Relaxed point defects in Y2Co3Si6 (P-3m1)

Each is one defect in a periodic cell, named by the atoms that it adds and removes. Nearby atoms may have rearranged, and its site needn't be the most stable one. Unless it was free, the lattice is the bulk crystal's, which may come from another functional.

One Co vacancy (Co20Si42Y14), relaxed in r2SCAN:
76
Lattice="7.6851 6.6555 0 1.9213 -9.9833 0 -5.7638 -16.6388 -12.948" pbc="T T T"
Co -1.926 -23.293 -12.94
Co -3.839 -19.963 -12.94
Co 0.001 -19.971 -12.94
Si -1.921 -21.076 -12.33
Si 0.002 -17.752 -12.343
Si 3.839 -17.799 -12.337
Si -3.884 -17.719 -12.337
Si -1.926 -14.42 -12.343
Si 1.923 -14.416 -12.343
Si 0.046 -11.071 -12.337
Y -1.926 -18.85 -10.451
Y 3.839 -15.537 -10.451
Y -1.913 -12.202 -10.451
Y 1.899 -18.848 -10.428
Y -3.824 -15.515 -10.428
Y 0 -15.53 -10.447
Y 1.924 -12.225 -10.428
Si 1.921 -9.983 -8.552
Si -1.921 -16.642 -8.528
Si 1.924 -16.637 -8.528
Si -0.003 -13.31 -8.528
Si 3.847 -13.311 -8.52
Si -1.923 -9.988 -8.52
Si 3.84 -6.651 -8.52
Co 0.001 -17.749 -8.02
Co -1.922 -14.421 -8.02
Co 1.922 -14.419 -8.02
Co -0.002 -11.094 -8.012
Co 3.845 -11.093 -8.012
Co 1.921 -7.762 -8.012
Co 3.843 -4.437 -8.01
Si 0 -15.53 -7.211
Si -1.92 -12.203 -7.202
Si 1.921 -12.197 -7.208
Si 5.764 -12.199 -7.202
Si 0.004 -8.876 -7.208
Si 3.839 -8.877 -7.208
Si 1.919 -5.547 -7.202
Si 1.923 -14.419 -5.746
Si 0.004 -11.09 -5.74
Si 3.838 -11.091 -5.74
Si -1.922 -7.767 -5.746
Si 1.922 -7.769 -5.74
Si 5.762 -7.763 -5.746
Si 3.843 -4.437 -5.737
Co 0 -15.53 -4.938
Co 1.922 -12.204 -4.936
Co -0.002 -8.873 -4.936
Co 3.844 -8.873 -4.936
Co 1.921 -5.547 -4.928
Co 5.765 -5.546 -4.928
Co 3.842 -2.218 -4.928
Si 0.003 -13.315 -4.428
Si 1.921 -9.983 -4.396
Si 5.766 -9.979 -4.428
Si -0.005 -6.656 -4.428
Si 3.846 -6.656 -4.42
Si 1.919 -3.33 -4.42
Si 5.763 -3.325 -4.42
Y 5.755 -7.765 -2.497
Y 1.918 -7.741 -2.52
Y 7.666 -4.451 -2.52
Y 0.004 -4.43 -2.497
Y 3.843 -4.437 -2.501
Y 1.943 -1.118 -2.52
Y 5.768 -1.116 -2.497
Si 3.797 -8.896 -0.611
Si 1.919 -5.55 -0.605
Si 5.768 -5.546 -0.605
Si 0.004 -2.168 -0.611
Si 3.84 -2.215 -0.605
Si 7.727 -2.247 -0.611
Si 5.764 1.109 -0.618
Co 3.842 0.005 -0.008
Co 7.682 -0.003 -0.008
Co 5.768 3.326 -0.008
